Relaxed structures from a DFT study of interstitial O in amorphous In-Zn oxide (In:Zn = 1:3)

They can include metastable forms and reference structures, such as a clean host or a free molecule. Learned potentials proposed many of the starting structures, and made any amorphous part.

A periodic cell (In18O82Zn54), relaxed in r2SCAN:
154
Lattice="12.4215 0 0 0 12.4215 0 0 0 12.4215" pbc="T T T"
Zn 7.329 4.152 0.15
O 3.209 7.33 0.177
Zn 1.272 7.726 0.201
Zn 4.744 11.154 0.232
O 10.365 6.587 0.281
O 0.908 9.847 0.494
O 5.922 0.38 0.621
O 1.768 4.527 0.597
In 3.771 5.194 0.568
O 10.244 11.728 0.577
Zn 0.955 2.525 0.686
Zn 10.523 4.583 0.654
O 0.183 0.621 0.834
O 5.42 9.27 0.804
In 4.473 1.849 0.989
O 7.626 7.029 1.51
O 8.115 10.635 1.537
In 1.924 12.063 1.452
O 11.823 3.491 1.603
O 8.698 4.345 1.63
O 2.55 1.706 1.661
O 5.088 3.678 1.732
O 0.495 7.011 1.821
Zn 11.038 7.516 1.791
O 9.643 1.731 1.903
Zn 6.174 5.798 2.003
In 4.013 8.311 2.031
In 7.107 8.946 2.119
O 3.791 11.29 2.073
Zn 7.056 12.178 2.065
Zn 11.559 1.204 2.349
In 0.669 5.012 2.413
O 4.336 6.262 2.444
Zn 9.971 10.967 2.36
Zn 0.558 9.424 2.457
O 8.591 0.908 2.615
O 11.024 9.316 2.577
Zn 8.752 5.965 2.803
Zn 8.487 3.074 3.082
O 2.311 8.664 3.141
O 1.168 11.192 3.272
O 10.395 6.592 3.422
Zn 2.155 2.318 3.534
Zn 5.055 3.065 3.521
O 2.359 4.288 3.476
O 5.576 8.659 3.631
Zn 4.415 12.304 3.617
O 10.8 12.174 3.662
O 8.254 8.847 3.841
O 0.354 1.704 3.888
O 7.095 5.766 3.879
O 6.383 12.005 3.87
O 6.878 2.585 4.085
Zn 3.806 5.554 4.148
O 3.877 1.63 4.158
Zn 2.662 10.318 4.165
Zn 9.402 0.683 4.515
O 12.341 4.705 4.47
In 10.156 8.542 4.473
Zn 0.161 12.263 4.54
O 9.631 2.726 4.681
Zn 11.595 2.944 4.796
Zn 1.652 7.767 4.77
Zn 5.942 10.26 4.777
O 4.775 4.218 5.134
Zn 6.726 4.319 5.068
In 7.122 7.571 5.076
O 12.177 8.042 5.099
O 4.162 11.037 5.13
Zn 6.633 0.991 5.249
Zn 11.301 6.167 5.168
Zn 1.658 4.544 5.363
O 2.636 6.346 5.614
O 9.164 7.007 5.886
O 2.022 9.379 5.926
Zn 3.96 2.6 5.976
O 10.314 9.922 6.046
O 8.359 0.412 6.115
O 7.056 9.572 6.248
O 2.17 3.051 6.373
In 12.387 9.731 6.401
O 0.328 11.817 6.393
O 5.699 6.904 6.591
O 5.378 1.499 6.762
O 11.278 2.48 6.772
In 9.195 2.838 6.789
O 7.364 3.88 6.813
Zn 3.457 10.379 6.778
In 8.707 10.847 6.935
Zn 3.744 7.379 6.971
O 11.79 5.889 7.065
Zn 11.592 0.651 7.35
Zn 6.528 5.473 7.646
Zn 1.132 5.981 7.79
In 9.68 6.482 7.816
O 4.486 9.087 7.843
Zn 11.694 4.042 7.898
In 6.466 8.467 8.07
Zn 1.724 2.569 8.164
O 10.234 11.865 8.243
Zn 4.373 0.596 8.281
In 6.513 2.468 8.282
O 9.819 4.415 8.296
O 3.179 11.532 8.35
O 2.45 7.108 8.468
O 0.298 9.803 8.461
Zn 1.251 11.7 8.466
O 7.676 6.798 8.574
O 0.57 1.093 8.652
O 8.534 2.141 8.715
O 0.929 4.3 8.83
O 7.892 9.979 8.8
O 3.417 2.128 9.046
O 5.858 4.303 9.133
O 6.061 0.667 9.368
O 10.471 7.533 9.387
Zn 1 8.313 9.417
Zn 9.277 0.529 9.492
Zn 4.013 10.106 9.481
Zn 11.267 10.68 9.458
Zn 6.87 11.322 9.834
Zn 9.144 8.803 9.937
Zn 4.234 3.665 10.015
O 5.453 7.478 10.068
In 9.438 3.622 10.239
Zn 6.538 5.838 10.402
In 3.406 7.152 10.439
O 2.573 9.144 10.363
Zn 12.396 1.174 10.561
O 0.311 11.619 10.561
O 10.499 1.691 10.664
Zn 2.955 1.331 10.829
O 3.204 5.082 10.779
O 5.385 10.512 10.761
In 1.05 4.581 10.947
Zn 11.154 6.567 10.896
O 0.718 6.927 10.852
O 10.437 9.914 10.976
O 8.223 12.159 11.008
O 11.237 4.542 11.125
O 8.29 5.239 11.088
Zn 6.426 1.274 11.246
O 1.334 2.427 11.177
Zn 1.867 10.643 11.3
O 4.663 2.309 11.42
Zn 6.04 8.746 11.445
O 7.983 8.677 11.53
O 7.941 2.507 11.697
O 3.027 12.094 11.895
Zn 8.853 10.482 12.08
Zn 8.512 6.903 12.196
Zn 11.769 10.911 12.221
In 9.38 1.056 12.324
O 5.824 5.411 12.333

A periodic cell (In18O82Zn54), relaxed in HSE06:
154
Lattice="12.4215 0 0 0 12.4215 0 0 0 12.4215" pbc="T T T"
Zn 7.362 4.144 0.151
O 3.217 7.317 0.178
Zn 1.277 7.701 0.2
Zn 4.739 11.162 0.243
O 10.367 6.597 0.287
O 0.88 9.8 0.468
O 5.919 0.391 0.634
O 1.783 4.532 0.594
In 3.776 5.191 0.572
O 10.248 11.712 0.561
Zn 0.949 2.53 0.689
Zn 10.526 4.593 0.663
O 0.19 0.632 0.845
O 5.41 9.275 0.817
In 4.476 1.853 0.987
O 7.614 7.038 1.508
O 8.114 10.633 1.546
In 1.93 12.099 1.455
O 11.838 3.518 1.604
O 2.562 1.72 1.657
O 5.062 3.663 1.747
O 8.695 4.346 1.652
O 0.506 6.984 1.825
Zn 11.059 7.5 1.812
O 9.64 1.705 1.861
Zn 6.177 5.795 2.012
In 4.021 8.296 2.03
In 7.107 8.947 2.119
O 3.778 11.328 2.076
Zn 7.073 12.188 2.072
Zn 9.984 10.947 2.346
Zn 11.548 1.184 2.351
In 0.681 5.004 2.415
O 4.34 6.26 2.434
Zn 0.569 9.445 2.436
O 8.59 0.986 2.592
O 11.037 9.308 2.591
Zn 8.746 5.985 2.804
Zn 8.472 3.074 3.098
O 2.324 8.67 3.125
O 1.168 11.206 3.251
O 10.39 6.598 3.435
Zn 2.149 2.319 3.531
Zn 5.049 3.054 3.536
O 2.353 4.29 3.477
O 5.588 8.652 3.616
Zn 4.418 12.308 3.634
O 10.775 12.175 3.654
O 8.266 8.812 3.827
O 0.343 1.704 3.888
O 7.098 5.768 3.889
O 6.379 12.01 3.868
O 6.868 2.588 4.112
Zn 3.802 5.558 4.14
Zn 2.658 10.325 4.147
O 3.861 1.63 4.172
Zn 9.388 0.697 4.511
O 12.343 4.71 4.472
In 10.161 8.534 4.475
Zn 0.146 12.259 4.524
O 9.626 2.731 4.697
Zn 11.597 2.951 4.802
Zn 1.655 7.793 4.772
Zn 5.946 10.254 4.761
O 4.765 4.224 5.129
Zn 6.706 4.324 5.081
In 7.14 7.565 5.074
O 12.175 8.047 5.112
O 4.165 11.018 5.122
Zn 11.317 6.174 5.179
Zn 6.628 0.984 5.264
Zn 1.663 4.561 5.359
O 2.646 6.365 5.598
O 9.177 7.003 5.896
O 2 9.412 5.908
Zn 3.951 2.613 5.977
O 10.308 9.905 6.046
O 8.345 0.361 6.095
O 7.068 9.553 6.226
O 2.171 3.086 6.397
In 12.375 9.735 6.399
O 0.299 11.813 6.379
O 5.722 6.895 6.586
O 5.377 1.52 6.777
O 11.267 2.492 6.782
In 9.205 2.892 6.795
O 7.371 3.898 6.821
Zn 3.462 10.361 6.768
In 8.709 10.835 6.921
Zn 3.765 7.345 6.976
O 11.803 5.891 7.083
Zn 11.584 0.655 7.351
Zn 6.555 5.487 7.679
Zn 1.135 5.964 7.843
In 9.688 6.494 7.819
O 4.499 9.071 7.835
Zn 11.691 4.052 7.906
In 6.476 8.475 8.038
Zn 1.726 2.568 8.177
O 10.221 11.867 8.234
Zn 4.381 0.603 8.295
In 6.523 2.477 8.275
O 9.817 4.435 8.31
O 3.194 11.524 8.336
O 0.301 9.8 8.447
Zn 1.264 11.694 8.433
O 2.464 7.099 8.477
O 0.575 1.077 8.643
O 7.688 6.839 8.566
O 8.537 2.161 8.69
O 7.874 9.99 8.774
O 0.918 4.288 8.86
O 3.411 2.119 9.061
O 5.86 4.293 9.136
O 6.077 0.687 9.366
O 10.455 7.524 9.394
Zn 1.025 8.323 9.416
Zn 11.269 10.686 9.437
Zn 9.267 0.546 9.472
Zn 4.014 10.09 9.471
Zn 6.863 11.326 9.831
Zn 9.116 8.793 9.927
Zn 4.234 3.655 10.022
O 5.441 7.461 10.091
In 9.44 3.629 10.242
Zn 6.505 5.817 10.441
In 3.406 7.141 10.449
O 2.583 9.137 10.371
Zn 12.399 1.161 10.549
O 10.498 1.695 10.646
O 0.305 11.606 10.559
Zn 2.946 1.335 10.847
O 3.206 5.08 10.783
O 0.723 6.912 10.844
O 5.38 10.515 10.755
Zn 11.158 6.561 10.899
O 10.409 9.92 10.939
In 1.054 4.576 10.963
O 8.223 12.165 10.999
O 11.231 4.536 11.131
O 8.285 5.24 11.087
O 1.321 2.427 11.18
Zn 6.435 1.279 11.253
Zn 1.857 10.632 11.316
O 4.661 2.298 11.427
Zn 6.029 8.754 11.446
O 7.972 8.679 11.531
O 7.969 2.502 11.685
O 3.012 12.086 11.904
Zn 8.842 10.482 12.072
Zn 8.517 6.909 12.204
Zn 11.747 10.855 12.186
In 9.402 1.037 12.293
O 5.826 5.376 12.356

A periodic cell (In18O82Zn54, charge -1, net moment 1 μB), relaxed in r2SCAN:
154
Lattice="12.4215 0 0 0 12.4215 0 0 0 12.4215" pbc="T T T"
Zn 7.28 4.172 0.091
O 3.218 7.387 0.146
In 9.291 1.148 0.201
Zn 1.275 7.778 0.162
Zn 4.75 11.142 0.241
O 10.345 6.534 0.316
In 3.841 5.282 0.499
O 0.907 9.859 0.495
O 1.901 4.573 0.589
O 10.262 11.767 0.645
O 5.848 0.365 0.652
Zn 1.006 2.485 0.707
Zn 10.473 4.474 0.669
O 0.273 0.546 0.788
O 5.423 9.269 0.813
In 4.513 1.932 1
O 12.088 3.725 1.451
O 7.595 7.013 1.533
In 1.976 12.021 1.478
O 10.346 2.391 1.59
O 8.586 4.393 1.609
O 8.089 10.615 1.553
O 2.596 1.689 1.671
O 5.195 3.742 1.749
O 0.514 7.087 1.814
Zn 11.019 7.461 1.817
Zn 6.192 5.732 2.049
In 4.008 8.344 2.051
In 7.095 8.928 2.141
O 3.785 11.199 2.13
Zn 7.028 12.187 2.115
O 8.464 1.008 2.265
Zn 11.541 1.018 2.271
In 0.857 5.127 2.421
O 4.351 6.288 2.433
Zn 9.929 10.878 2.36
Zn 0.543 9.388 2.455
O 11.009 9.262 2.612
Zn 8.528 2.898 2.846
Zn 8.743 5.937 2.83
O 2.307 8.661 3.173
O 1.119 11.177 3.284
Zn 2.15 2.302 3.541
Zn 5.093 3.053 3.53
O 2.449 4.269 3.503
O 10.385 6.558 3.471
O 10.724 12.169 3.611
Zn 4.398 12.293 3.636
O 5.562 8.66 3.661
O 0.343 1.68 3.817
O 7.094 5.774 3.922
O 8.251 8.837 3.859
O 6.344 11.965 3.923
O 6.907 2.527 4.063
Zn 9.224 0.743 4.227
O 3.887 1.637 4.161
Zn 3.889 5.559 4.163
Zn 2.618 10.326 4.19
O 12.408 4.695 4.433
In 10.139 8.502 4.523
Zn 0.083 12.268 4.534
O 9.613 2.725 4.585
Zn 11.559 2.943 4.675
Zn 1.648 7.765 4.798
Zn 5.891 10.248 4.824
Zn 6.839 4.245 5.024
O 4.852 4.215 5.149
In 7.108 7.578 5.101
O 12.172 8.025 5.135
Zn 11.351 6.13 5.166
O 4.111 11.047 5.164
Zn 6.606 0.976 5.263
Zn 1.698 4.536 5.374
O 2.672 6.345 5.586
O 9.112 7.04 5.944
O 8.403 0.448 6.027
Zn 3.998 2.619 5.984
O 1.999 9.372 5.957
O 10.303 9.934 6.052
O 7.043 9.594 6.277
O 2.21 3.061 6.405
In 12.369 9.742 6.416
O 0.296 11.827 6.383
O 5.669 6.92 6.598
O 11.278 2.463 6.692
In 9.184 2.689 6.723
O 5.381 1.485 6.788
O 7.396 3.825 6.805
Zn 3.408 10.399 6.813
In 8.704 10.887 6.933
Zn 3.715 7.405 6.965
O 11.758 5.852 7.064
Zn 11.559 0.65 7.349
Zn 6.483 5.425 7.561
Zn 1.078 5.962 7.844
In 9.643 6.415 7.845
O 4.467 9.101 7.846
Zn 11.665 3.986 7.873
In 6.455 8.461 8.09
Zn 1.712 2.569 8.183
Zn 4.364 0.599 8.305
In 6.547 2.443 8.307
O 9.806 4.351 8.303
O 10.193 11.893 8.277
O 2.399 7.125 8.445
O 3.141 11.549 8.383
O 0.258 9.812 8.476
Zn 1.217 11.734 8.542
O 7.621 6.733 8.565
O 0.508 1.129 8.671
O 8.558 2.063 8.707
O 0.883 4.282 8.849
O 7.899 9.97 8.814
O 3.392 2.114 9.074
O 5.844 4.285 9.088
O 6.048 0.648 9.387
O 10.436 7.499 9.409
Zn 0.95 8.314 9.427
Zn 4.007 10.117 9.492
Zn 11.24 10.704 9.471
Zn 9.283 0.503 9.649
Zn 6.886 11.309 9.86
Zn 4.231 3.671 10.003
O 5.452 7.513 10.038
Zn 9.159 8.813 9.976
In 9.442 3.561 10.254
Zn 6.591 5.861 10.303
O 2.541 9.152 10.341
In 3.405 7.178 10.395
O 0.32 11.642 10.541
Zn 12.339 1.213 10.598
O 3.186 5.114 10.706
O 10.444 1.653 10.801
O 5.384 10.495 10.764
Zn 2.961 1.326 10.866
Zn 11.112 6.517 10.921
O 0.682 6.93 10.857
In 1.042 4.58 10.98
O 10.422 9.967 11.004
O 11.236 4.512 11.126
O 8.311 5.234 11.057
O 8.16 12.177 11.11
O 1.335 2.428 11.197
Zn 6.436 1.222 11.281
Zn 1.859 10.647 11.304
O 4.666 2.329 11.422
Zn 6.051 8.734 11.458
O 7.991 8.66 11.554
O 7.896 2.517 11.697
O 3.044 12.069 11.903
Zn 8.851 10.531 12.112
O 5.824 5.455 12.23
Zn 8.495 6.872 12.225
Zn 11.79 11.022 12.245

A periodic cell (In18O82Zn54, charge -1, net moment 1 μB), relaxed in HSE06:
154
Lattice="12.4215 0 0 0 12.4215 0 0 0 12.4215" pbc="T T T"
Zn 7.306 4.174 0.095
O 3.22 7.373 0.146
In 9.306 1.154 0.194
Zn 1.273 7.75 0.17
Zn 4.749 11.149 0.249
O 10.354 6.573 0.312
In 3.833 5.278 0.5
O 0.88 9.827 0.477
O 1.903 4.569 0.581
O 10.26 11.774 0.642
O 5.84 0.377 0.666
Zn 0.981 2.477 0.702
Zn 10.485 4.529 0.657
O 0.284 0.527 0.797
O 5.411 9.268 0.825
In 4.506 1.935 0.99
O 12.056 3.711 1.451
O 7.585 7.019 1.53
In 1.994 12.048 1.481
O 10.372 2.36 1.611
O 8.612 4.393 1.613
O 8.086 10.608 1.56
O 2.598 1.701 1.661
O 5.176 3.721 1.756
O 0.523 7.042 1.819
Zn 11.045 7.456 1.844
Zn 6.185 5.738 2.047
In 4.012 8.325 2.048
In 7.093 8.927 2.14
O 3.779 11.225 2.136
Zn 7.046 12.202 2.117
O 8.482 1.025 2.248
Zn 11.555 0.974 2.284
In 0.843 5.089 2.407
O 4.345 6.282 2.422
Zn 0.548 9.427 2.439
Zn 9.931 10.87 2.354
O 11.019 9.265 2.629
Zn 8.736 5.952 2.827
Zn 8.522 2.901 2.857
O 2.312 8.664 3.15
O 1.133 11.194 3.272
Zn 2.152 2.3 3.537
Zn 5.096 3.039 3.535
O 2.431 4.268 3.495
O 10.375 6.57 3.483
O 5.572 8.651 3.646
O 10.718 12.154 3.622
Zn 4.412 12.29 3.654
O 0.345 1.675 3.827
O 8.258 8.806 3.847
O 7.096 5.773 3.922
O 6.352 11.967 3.924
O 6.909 2.526 4.071
Zn 9.232 0.747 4.233
O 3.882 1.633 4.163
Zn 3.875 5.555 4.153
Zn 2.627 10.324 4.17
O 12.397 4.692 4.43
In 10.138 8.501 4.53
Zn 0.09 12.262 4.533
O 9.609 2.719 4.601
Zn 11.559 2.938 4.68
Zn 1.645 7.787 4.793
Zn 5.904 10.239 4.81
Zn 6.827 4.243 5.025
O 4.847 4.216 5.133
In 7.123 7.568 5.096
O 12.165 8.031 5.147
Zn 11.364 6.136 5.172
O 4.122 11.024 5.156
Zn 6.612 0.974 5.273
Zn 1.694 4.547 5.361
O 2.672 6.36 5.569
O 1.978 9.399 5.938
O 8.402 0.426 6.029
Zn 3.993 2.63 5.978
O 9.114 7.037 5.956
O 10.295 9.919 6.061
O 7.058 9.581 6.263
O 2.215 3.093 6.418
In 12.358 9.741 6.417
O 0.271 11.818 6.383
O 5.689 6.911 6.589
O 11.259 2.468 6.707
In 9.181 2.705 6.726
O 5.382 1.504 6.795
O 7.402 3.831 6.803
Zn 3.414 10.379 6.802
In 8.707 10.882 6.93
Zn 3.731 7.372 6.968
O 11.767 5.857 7.077
Zn 11.549 0.649 7.354
Zn 6.503 5.429 7.58
O 4.481 9.085 7.836
Zn 11.65 4 7.875
Zn 1.079 5.946 7.888
In 9.639 6.426 7.851
In 6.464 8.463 8.064
Zn 1.713 2.571 8.186
Zn 4.37 0.607 8.314
In 6.552 2.448 8.301
O 9.796 4.372 8.317
O 10.179 11.896 8.282
O 3.157 11.541 8.367
O 2.412 7.114 8.452
O 0.259 9.807 8.466
Zn 1.23 11.729 8.519
O 7.618 6.754 8.568
O 0.514 1.117 8.658
O 8.556 2.085 8.696
O 7.879 9.98 8.793
O 0.867 4.269 8.87
O 3.385 2.108 9.083
O 5.846 4.274 9.088
O 6.059 0.666 9.383
O 10.41 7.503 9.409
Zn 0.984 8.327 9.423
Zn 4.012 10.102 9.48
Zn 11.246 10.707 9.46
Zn 9.274 0.525 9.646
Zn 6.878 11.315 9.861
Zn 4.232 3.665 10.007
Zn 9.138 8.824 9.974
O 5.437 7.503 10.054
In 9.444 3.577 10.256
Zn 6.576 5.857 10.32
O 2.557 9.148 10.35
In 3.404 7.167 10.405
O 0.323 11.635 10.534
Zn 12.337 1.207 10.575
O 3.184 5.111 10.706
O 10.442 1.67 10.797
O 0.69 6.923 10.846
O 5.38 10.499 10.76
Zn 2.95 1.329 10.876
Zn 11.123 6.534 10.913
In 1.044 4.573 10.987
O 10.401 9.986 10.985
O 11.233 4.527 11.122
O 8.308 5.24 11.062
O 8.154 12.189 11.106
O 1.319 2.425 11.198
Zn 6.445 1.227 11.289
Zn 1.851 10.636 11.322
O 4.661 2.32 11.424
Zn 6.041 8.743 11.459
O 7.979 8.668 11.553
O 7.918 2.518 11.698
O 3.036 12.061 11.91
Zn 8.842 10.545 12.111
Zn 8.502 6.889 12.231
Zn 11.778 11.011 12.228
O 5.818 5.431 12.252

A periodic cell (In18O82Zn54, charge -1, net moment 1 μB), relaxed in HSE06:
154
Lattice="12.4215 0 0 0 12.4215 0 0 0 12.4215" pbc="T T T"
In 9.219 1.07 0
Zn 7.36 4.106 0.105
O 10.374 6.66 0.237
O 3.232 7.148 0.186
Zn 4.795 11.172 0.174
Zn 1.301 6.906 0.269
O 6.019 0.343 0.53
Zn 0.859 2.66 0.644
Zn 10.443 4.629 0.618
O 1.51 4.775 0.562
In 3.694 4.955 0.608
O 0.92 10.268 0.604
O 10.173 11.738 0.559
O 0.04 0.751 0.728
O 5.334 9.271 0.793
In 4.335 1.524 0.998
O 7.537 6.972 1.315
In 1.777 12.151 1.402
O 8.051 10.618 1.523
O 2.366 1.821 1.583
O 11.679 3.445 1.642
O 8.686 4.286 1.561
O 4.788 3.436 1.685
Zn 10.975 7.587 1.81
Zn 6.18 5.73 1.939
O 0.488 7.139 1.935
O 3.847 11.887 1.921
O 8.662 1.209 2.01
In 4.036 8.147 1.965
In 7.156 8.885 2.009
Zn 7.18 12.312 2.087
Zn 11.541 1.433 2.286
Zn 0.619 9.363 2.34
Zn 9.948 10.999 2.345
O 4.351 6.145 2.427
In 0.255 5.097 2.611
O 11.044 9.352 2.608
Zn 8.786 6.044 2.723
Zn 8.452 2.917 2.929
O 10.659 6.106 3.086
O 2.428 8.687 3.114
O 1.214 11.212 3.245
Zn 2.126 2.441 3.443
O 2.127 4.423 3.434
Zn 5.025 2.997 3.48
O 8.514 8.161 3.485
O 10.836 12.419 3.468
O 5.726 8.602 3.558
Zn 4.394 12.353 3.709
O 7.125 5.643 3.768
O 0.357 1.774 3.873
O 6.367 12.04 3.861
O 6.841 2.519 4.021
Zn 3.704 5.505 4.114
O 3.757 1.661 4.187
Zn 2.602 10.313 4.197
O 9.133 10.921 4.336
Zn 9.317 0.628 4.419
Zn 0.162 12.317 4.431
In 10.118 8.834 4.541
O 9.574 2.639 4.605
O 12.217 4.676 4.699
Zn 1.61 7.773 4.707
Zn 5.984 10.248 4.657
Zn 11.526 2.883 4.825
In 7.163 7.442 4.931
O 4.751 4.201 5.048
Zn 6.71 4.248 5.007
O 12.122 8.096 4.994
Zn 11.134 6.239 5.114
O 4.185 10.949 5.08
Zn 6.617 0.994 5.268
Zn 1.592 4.565 5.387
O 2.612 6.375 5.592
O 9.287 6.883 5.745
O 2.012 9.354 5.919
Zn 3.937 2.624 5.96
O 7.23 9.484 5.989
O 8.359 0.54 6.166
O 0.156 11.758 6.243
O 2.179 3.119 6.405
O 5.752 6.867 6.488
O 10.318 9.565 6.49
In 12.412 9.686 6.451
In 9.15 2.76 6.738
O 5.352 1.51 6.758
O 11.224 2.463 6.78
O 7.342 3.857 6.772
Zn 3.469 10.341 6.756
In 8.806 10.927 6.823
Zn 3.797 7.314 6.947
O 11.809 6.024 7.096
Zn 11.631 0.629 7.33
Zn 6.611 5.489 7.66
Zn 11.632 4.126 7.769
Zn 1.143 6.006 7.812
In 9.735 6.553 7.754
In 6.572 8.53 7.823
O 4.571 9.056 7.776
Zn 1.685 2.562 8.15
O 9.775 4.46 8.239
O 10.24 11.908 8.237
Zn 4.359 0.594 8.288
In 6.518 2.466 8.259
O 3.206 11.481 8.324
O 7.728 6.913 8.403
O 2.521 7.073 8.484
O 0.382 9.8 8.49
O 7.852 10.067 8.643
O 0.57 1.062 8.655
O 8.533 2.159 8.698
Zn 1.311 11.691 8.672
O 0.863 4.289 8.76
O 3.375 2.104 9.028
O 5.832 4.287 9.104
O 6.04 0.701 9.348
O 10.419 7.569 9.382
Zn 4.041 10.017 9.44
Zn 11.28 10.674 9.402
Zn 9.297 0.555 9.529
Zn 1.071 8.305 9.455
Zn 6.868 11.352 9.798
Zn 9.111 8.895 9.856
Zn 4.228 3.596 10.028
O 5.43 7.371 10.148
In 9.406 3.624 10.178
O 2.632 9.09 10.405
Zn 6.399 5.72 10.506
In 3.415 7.054 10.476
O 0.352 11.617 10.528
Zn 12.322 1.174 10.605
O 5.399 10.488 10.705
Zn 2.888 1.339 10.812
O 10.436 1.697 10.762
In 0.973 4.54 10.837
O 3.153 4.981 10.805
Zn 11.12 6.579 10.844
O 0.713 6.826 10.79
O 10.425 9.969 10.922
O 8.24 5.257 11.017
O 8.218 12.153 10.968
O 1.273 2.462 11.147
O 11.166 4.549 11.105
Zn 6.356 1.316 11.235
Zn 6.027 8.74 11.407
Zn 1.895 10.57 11.359
O 4.568 2.259 11.466
O 7.969 8.723 11.464
O 7.91 2.529 11.561
O 3.014 12.104 11.833
Zn 8.529 6.929 12.066
Zn 8.834 10.514 12.052
Zn 11.735 11.065 12.189
O 5.751 5.204 12.38

A periodic cell (In18O82Zn54, charge -2), relaxed in r2SCAN:
154
Lattice="12.4215 0 0 0 12.4215 0 0 0 12.4215" pbc="T T T"
Zn 7.358 4.104 0.116
O 10.37 6.683 0.245
O 3.247 7.175 0.184
Zn 4.783 11.171 0.17
Zn 1.309 6.958 0.266
O 6.017 0.317 0.505
O 10.189 11.752 0.528
O 0.07 0.823 0.635
Zn 0.917 2.724 0.62
Zn 10.424 4.653 0.622
O 1.513 4.803 0.56
In 3.699 4.969 0.601
O 0.926 10.253 0.606
O 5.355 9.292 0.794
In 4.366 1.535 1.005
O 7.519 6.968 1.307
In 1.762 12.178 1.383
O 2.392 1.854 1.577
O 11.692 3.47 1.601
O 8.688 4.28 1.572
O 8.095 10.64 1.587
O 4.843 3.462 1.683
Zn 10.938 7.628 1.82
O 8.547 1.259 1.898
Zn 6.173 5.707 1.933
O 0.475 7.19 1.92
O 3.838 11.88 1.919
In 4.054 8.169 1.999
In 7.178 8.89 2.035
Zn 7.169 12.327 2.098
Zn 11.548 1.537 2.209
O 4.341 6.143 2.435
Zn 0.606 9.354 2.351
Zn 9.956 11.07 2.363
In 0.259 5.124 2.597
O 11.019 9.4 2.582
Zn 8.774 6.04 2.735
Zn 8.488 2.873 2.951
O 10.665 6.086 3.038
O 2.421 8.703 3.138
O 1.18 11.223 3.219
O 10.798 0.148 3.29
O 2.129 4.429 3.433
Zn 2.141 2.442 3.454
Zn 5.036 2.993 3.481
O 8.531 8.113 3.487
O 5.712 8.599 3.564
Zn 4.401 12.336 3.713
O 7.093 5.631 3.752
O 0.387 1.782 3.854
O 6.366 12.017 3.87
O 6.844 2.513 4.024
Zn 3.694 5.503 4.125
O 3.768 1.652 4.181
Zn 2.56 10.356 4.206
Zn 0.042 12.312 4.346
Zn 9.419 0.458 4.575
O 9.599 2.592 4.594
In 10.079 8.929 4.567
O 12.199 4.673 4.69
Zn 1.586 7.784 4.716
Zn 5.998 10.233 4.699
O 9.271 10.883 4.719
Zn 11.532 2.856 4.807
O 12.086 8.102 4.93
Zn 6.711 4.246 5.007
In 7.161 7.41 4.968
O 4.741 4.196 5.052
Zn 11.087 6.242 5.059
O 4.171 10.934 5.088
Zn 6.667 0.985 5.263
Zn 1.564 4.539 5.385
O 2.578 6.373 5.609
O 9.22 6.731 5.702
O 1.951 9.379 5.917
Zn 3.941 2.613 5.967
O 7.146 9.37 6.038
O 12.367 11.708 6.138
O 8.342 0.614 6.251
O 2.179 3.103 6.4
O 5.725 6.805 6.54
In 12.335 9.641 6.482
O 5.345 1.492 6.743
In 9.16 2.747 6.718
O 10.271 9.216 6.741
O 11.257 2.466 6.784
O 7.334 3.84 6.765
Zn 3.433 10.313 6.757
In 8.844 10.818 6.812
O 11.825 6.074 7.046
Zn 3.812 7.27 6.958
Zn 11.635 0.616 7.329
Zn 11.622 4.17 7.735
Zn 6.682 5.465 7.673
Zn 1.169 6.023 7.72
In 9.78 6.676 7.705
O 4.52 9.042 7.789
In 6.521 8.485 7.906
Zn 1.657 2.552 8.149
O 9.781 4.516 8.213
O 10.248 11.862 8.233
Zn 4.348 0.593 8.26
In 6.533 2.441 8.251
O 3.194 11.485 8.318
O 7.761 6.903 8.438
O 2.525 7.065 8.479
O 0.409 9.814 8.509
O 0.571 1.037 8.662
O 8.557 2.171 8.712
O 0.869 4.313 8.711
O 7.844 10.04 8.671
Zn 1.321 11.682 8.757
O 3.378 2.118 9.008
O 5.864 4.283 9.121
O 6.022 0.684 9.347
O 10.456 7.594 9.408
Zn 1.057 8.287 9.448
Zn 4.036 10.041 9.441
Zn 11.271 10.646 9.409
Zn 9.318 0.549 9.498
Zn 6.874 11.353 9.784
Zn 9.111 8.896 9.852
Zn 4.247 3.603 10.015
In 9.417 3.653 10.147
O 5.469 7.401 10.112
O 2.632 9.092 10.395
Zn 6.435 5.734 10.488
In 3.438 7.069 10.464
O 0.345 11.597 10.557
Zn 12.339 1.15 10.72
O 10.457 1.706 10.732
O 5.397 10.492 10.704
Zn 2.907 1.342 10.789
In 0.975 4.569 10.797
O 3.166 4.99 10.79
O 0.721 6.843 10.797
Zn 11.113 6.59 10.858
O 10.436 9.938 10.944
O 8.228 12.153 10.948
O 8.259 5.279 11.038
O 1.309 2.491 11.112
O 11.177 4.572 11.109
Zn 6.366 1.316 11.224
Zn 6.033 8.751 11.42
Zn 1.904 10.554 11.366
O 4.577 2.268 11.458
O 7.89 2.558 11.515
O 7.974 8.754 11.485
O 3.01 12.11 11.814
Zn 8.525 6.95 12.068
Zn 8.837 10.53 12.068
Zn 11.719 10.976 12.195
In 9.231 1.099 12.385
O 5.753 5.223 12.35
